Relaxed surfaces of SrLi3Ta4O12 (Im-3)

Miller indices refer to the conventional cell with roughly a = 7.7 Å. A slab's termination, or an adsorbate's site, needn't be the most stable one. Unless it was free, the lattice is the bulk crystal's, which may come from another functional.

A (100) slab (9 Li, 36 O, 3 Sr and 12 Ta atoms), relaxed in r2SCAN+rVV10 with the first 20 atoms held:
60
Lattice="7.6249 0 0 0 7.6249 0 0 0 25.3915" pbc="T T F"
O 3.812 1.554 11.512
O 3.812 6.071 11.512
O 1.446 0 11.621
O 6.179 0 11.621
Ta 1.906 1.906 11.973
Ta 5.719 1.906 11.973
Ta 1.906 5.719 11.973
Ta 5.719 5.719 11.973
O 2.367 3.812 12.325
O 5.258 3.812 12.325
O 0 2.258 12.433
O 0 5.367 12.433
Sr 0 0 13.879
Li 3.812 0 13.879
O 2.258 1.446 13.879
O 5.367 1.446 13.879
Li 0 3.812 13.879
Li 3.812 3.812 13.879
O 2.258 6.179 13.879
O 5.367 6.179 13.879
O 0 1.966 7.472
O 0 5.659 7.472
O 2.132 3.812 7.809
O 5.493 3.812 7.809
Ta 1.798 1.935 8.208
Ta 5.826 1.935 8.208
Ta 1.798 5.69 8.208
Ta 5.826 5.69 8.208
O 3.812 1.681 8.26
O 3.812 5.944 8.26
O 1.677 0 8.522
O 5.948 0 8.522
Li 3.812 0 9.485
O 1.502 2.374 10.022
O 6.123 2.374 10.022
Sr 3.812 3.812 10.021
O 1.502 5.251 10.022
O 6.123 5.251 10.022
Li 0 0 10.191
Li 0 3.812 10.345
O 0 2.249 15.275
O 0 5.375 15.275
O 2.396 3.812 15.387
O 5.229 3.812 15.387
Ta 1.87 1.967 15.882
Ta 5.755 1.967 15.882
Ta 1.87 5.658 15.882
Ta 5.755 5.658 15.882
O 1.484 0 16.162
O 6.141 0 16.162
O 3.812 1.617 16.264
O 3.812 6.008 16.264
Li 3.812 0 17.105
Li 0 0 17.416
O 1.577 2.409 17.645
O 6.048 2.409 17.645
O 1.577 5.216 17.645
O 6.048 5.216 17.645
Li 0 3.812 17.832
Sr 3.812 3.812 17.773

A (301) slab (15 Li, 60 O, 5 Sr and 20 Ta atoms), relaxed in r2SCAN+rVV10 with the first 37 atoms held:
100
Lattice="7.6249 0 0 3.8125 12.056 0 0 0 28.004" pbc="T T F"
Ta 1.906 3.617 11.865
Ta 5.719 3.617 11.865
Sr 3.812 9.645 11.865
Li 7.625 9.645 11.865
O 6.179 5.536 12.134
O 9.071 5.536 12.134
O 7.625 3.137 12.19
O 6.071 11.017 12.322
O 9.179 11.017 12.322
O 3.812 7.045 12.522
Li 3.812 1.206 13.07
Li 7.625 1.206 13.07
Ta 5.719 7.234 13.07
Ta 9.531 7.234 13.07
O 7.625 7.422 13.618
O 2.258 3.451 13.819
O 5.367 3.451 13.819
O 5.258 8.931 14.007
O 9.991 8.931 14.007
O 3.812 11.33 13.951
Li 3.812 4.822 14.276
Sr 7.625 4.822 14.276
Ta 5.719 10.85 14.276
Ta 9.531 10.85 14.276
O 2.367 0.714 14.545
O 5.258 0.714 14.545
O 7.625 10.371 14.601
O 2.258 6.194 14.733
O 5.367 6.194 14.733
O 7.625 2.223 14.934
Ta 1.906 2.411 15.482
Ta 5.719 2.411 15.482
Li 3.812 8.439 15.482
Li 7.625 8.439 15.482
O 3.812 2.599 16.03
O 5.367 10.684 16.23
O 9.883 10.684 16.23
O 5.577 7.208 7.944
O 9.673 7.208 7.944
O 7.625 5.15 8.026
Li 7.625 0.006 8.405
Ta 1.839 5.405 8.543
Ta 5.786 5.405 8.543
O 3.812 5.017 8.617
O 1.466 1.041 9.043
O 6.159 1.041 9.043
O 7.625 8.696 9.141
Sr 3.812 2.443 9.321
Li 7.625 2.512 9.375
Ta 5.745 8.393 9.464
Ta 9.505 8.393 9.464
O 5.335 10.29 9.642
O 9.915 10.29 9.642
O 1.633 3.923 9.877
O 5.992 3.923 9.877
O 3.812 8.045 9.878
O 7.625 11.982 10.128
Ta 1.906 0.017 10.549
Ta 5.719 0.017 10.549
Li 3.812 6.055 10.865
Li 7.625 6.203 10.987
O 7.625 0.062 11.188
O 6.133 8.191 11.363
O 9.117 8.191 11.363
O 2.339 1.731 11.552
O 5.286 1.731 11.552
O 3.812 4.104 11.561
O 1.528 4.077 16.341
O 6.097 4.077 16.341
O 7.625 6.451 16.27
Li 3.812 11.767 16.581
Ta 5.759 6.041 16.836
Ta 9.491 6.041 16.836
Sr 7.625 11.921 16.761
O 5.266 7.924 16.924
O 9.984 7.924 16.924
O 1.539 1.322 17.124
O 6.086 1.322 17.124
O 3.812 5.535 17.174
O 7.625 9.493 17.388
Li 3.812 3.67 17.809
Ta 5.765 9.526 18.104
Ta 9.485 9.526 18.104
O 3.812 9.599 18.447
O 6.185 5.88 18.605
O 9.065 5.88 18.605
O 5.871 11.298 18.919
O 9.379 11.298 18.919
Ta 1.812 1.338 18.976
Ta 5.813 1.338 18.976
O 3.812 1.372 18.951
Li 7.625 4.314 19.014
Sr 3.812 7.125 19.261
Li 7.625 7.224 19.304
O 1.626 3.073 19.366
O 5.999 3.073 19.366
O 6.015 8.448 19.541
O 9.234 8.448 19.541
O 7.625 0.839 19.636
Li 3.812 11.052 19.614

A (310) slab (15 Li, 60 O, 5 Sr and 20 Ta atoms), relaxed in r2SCAN+rVV10 with the first 34 atoms held:
100
Lattice="7.6249 0 0 -3.8125 12.056 0 0 0 27.6443" pbc="T T F"
O 2.367 0.269 11.808
O 5.258 0.269 11.808
O 0 5.148 11.796
O 3.812 8.987 12.334
Li 0 2.411 12.522
Sr 3.812 2.411 12.522
Ta -1.906 8.439 12.522
Ta 1.906 8.439 12.522
O 0 7.891 12.711
O 2.367 4.553 13.236
O 5.258 4.553 13.236
O 3.812 11.731 13.249
O -1.554 10.102 13.562
O 1.554 10.102 13.562
Ta 1.906 0 13.728
Ta 5.719 0 13.728
Li 0 6.028 13.728
Li 3.812 6.028 13.728
O 1.554 1.954 13.894
O 6.071 1.954 13.894
O 3.812 0.325 14.207
O -2.367 7.503 14.22
O 2.367 7.503 14.22
O 0 4.165 14.745
Ta 1.906 3.617 14.934
Ta 5.719 3.617 14.934
Li 0 9.645 14.934
Sr 3.812 9.645 14.934
O 3.812 3.069 15.122
O -2.367 11.787 15.648
O 2.367 11.787 15.648
O 0 6.908 15.66
O 2.258 5.28 15.973
O 5.367 5.28 15.973
Sr 0 0.748 7.489
O -2.155 8.272 8.344
O 2.155 8.272 8.344
O 1.421 2.348 8.515
O 6.204 2.348 8.515
O 0 9.849 8.681
O -1.964 11.779 8.705
O 1.964 11.779 8.705
Li 0 3.763 8.913
Li 3.812 7.614 8.94
Li 3.812 3.552 9.164
Ta -1.883 9.889 9.178
Ta 1.883 9.889 9.178
Sr 0 7.101 9.334
O -1.434 5.083 9.422
O 1.434 5.083 9.422
O 3.812 10.025 9.645
O 3.812 1.704 9.915
Ta 1.855 1.358 10.019
Ta 5.77 1.358 10.019
O 0 0.774 10.398
O 3.812 4.511 10.846
O -1.388 9.543 10.95
O 1.388 9.543 10.95
O 1.601 2.89 11.192
O 6.024 2.89 11.192
Ta 1.877 4.917 11.201
Ta 5.748 4.917 11.201
O 2.197 6.854 11.433
O 5.428 6.854 11.433
Li 3.812 11.06 11.397
Li 0 10.94 11.632
Li 0 0.983 16.057
Li 3.812 1.01 16.09
Ta -1.897 7.27 16.184
Ta 1.897 7.27 16.184
O -1.605 9.169 16.313
O 1.605 9.169 16.313
O 3.812 7.571 16.607
O 1.452 2.734 16.666
O 6.173 2.734 16.666
Li 3.812 4.679 16.983
O 0 11.363 17.073
Sr 0 4.838 17.177
Ta -1.818 10.798 17.579
Ta 1.818 10.798 17.579
O 3.812 10.673 17.66
O 3.812 2.449 17.994
O -1.596 6.747 18.082
O 1.596 6.747 18.082
Ta 1.929 2.438 18.531
Ta 5.696 2.438 18.531
O 1.815 0.511 18.582
O 5.81 0.511 18.582
Li 3.812 7.81 18.573
O 0 2.437 18.917
O -1.514 9.703 18.959
O 1.514 9.703 18.959
Li 0 0.268 19.118
Li 0 8.595 19.051
O 3.812 5.981 19.476
Ta 1.934 5.379 19.558
Ta 5.691 5.379 19.558
O 0 5.445 19.853
O 2.25 3.578 20.075
O 5.375 3.578 20.075

A (211) slab (12 Li, 48 O, 4 Sr and 16 Ta atoms), relaxed in r2SCAN+rVV10 with the first 29 atoms held:
80
Lattice="6.6034 0 0 0 10.7833 0 0 0 27.6084" pbc="T T F"
O 3.933 9.187 11.662
O 4.871 1.022 11.993
O 0.469 2.773 12.341
O 4.465 3.795 12.414
Li 0 0 12.672
Ta 3.302 0 12.672
Sr 0 5.392 12.672
Ta 3.302 5.392 12.672
O 2.138 6.988 12.931
O 6.134 8.011 13.004
O 1.732 9.761 13.351
O 2.67 1.597 13.683
O 2.138 4.369 13.926
Ta 1.101 2.696 14.229
Li 4.402 2.696 14.229
O 4.465 5.966 14.184
Ta 1.101 8.087 14.229
Li 4.402 8.087 14.229
O 4.34 10.209 14.273
O 0.063 1.022 14.532
O 6.134 3.795 14.775
O 0.469 6.414 15.106
O 2.67 8.164 15.454
O 0.063 9.187 15.526
Sr 2.201 0 15.785
Ta 5.503 0 15.785
Li 2.201 5.392 15.785
Ta 5.503 5.392 15.785
O 4.34 1.597 16.044
O 4.449 3.005 7.297
Li 6.38 8.24 8.033
Li 6.222 2.942 8.08
O 1.147 6.866 8.126
O 6.495 10.16 8.107
O 1.264 3.906 8.224
O 2.319 1.263 8.367
Ta 3.029 3.053 8.376
Ta 2.948 7.464 8.547
O 3.22 5.447 8.748
O 2.343 9.238 9.067
O 4.77 7.922 9.218
Ta 1.038 0.017 9.38
Sr 4.37 10.712 9.387
Ta 1.226 5.419 9.536
O 6.407 1.583 9.734
Li 4.696 5.487 9.871
O 3.814 2.771 10.061
O 6.183 4.375 10.183
O 0.374 6.898 10.636
O 6.57 9.712 10.74
O 2.251 0.528 11.067
Ta 5.546 2.687 11.136
Ta 5.516 8.092 11.135
O 2.114 4.826 11.159
Li 2.122 8.154 11.28
Li 2.304 2.54 11.438
O 4.47 6.417 11.498
O 1.819 2.654 16.003
O 3.944 4.452 16.477
O 4.836 7.026 16.79
O 4.325 9.677 16.904
O 0.115 0.514 17.265
O 1.44 7.144 17.346
Li 6.335 8.155 17.287
O 0.023 4.972 17.413
Ta 3.22 7.958 17.405
Ta 3.372 2.627 17.457
O 2.578 1.047 18.111
Li 0.069 2.249 18.425
O 4.871 2.731 18.537
O 2.342 3.922 18.632
Ta 1.466 5.62 18.613
O 2.559 9.271 18.68
Li 4.362 10.288 18.77
O 3.216 6.584 18.877
O 6.204 9.25 18.918
Ta 0.947 10.496 18.855
Sr 4.878 4.97 19.34
O 0.534 0.946 20.055
O 0.435 5.783 20.058
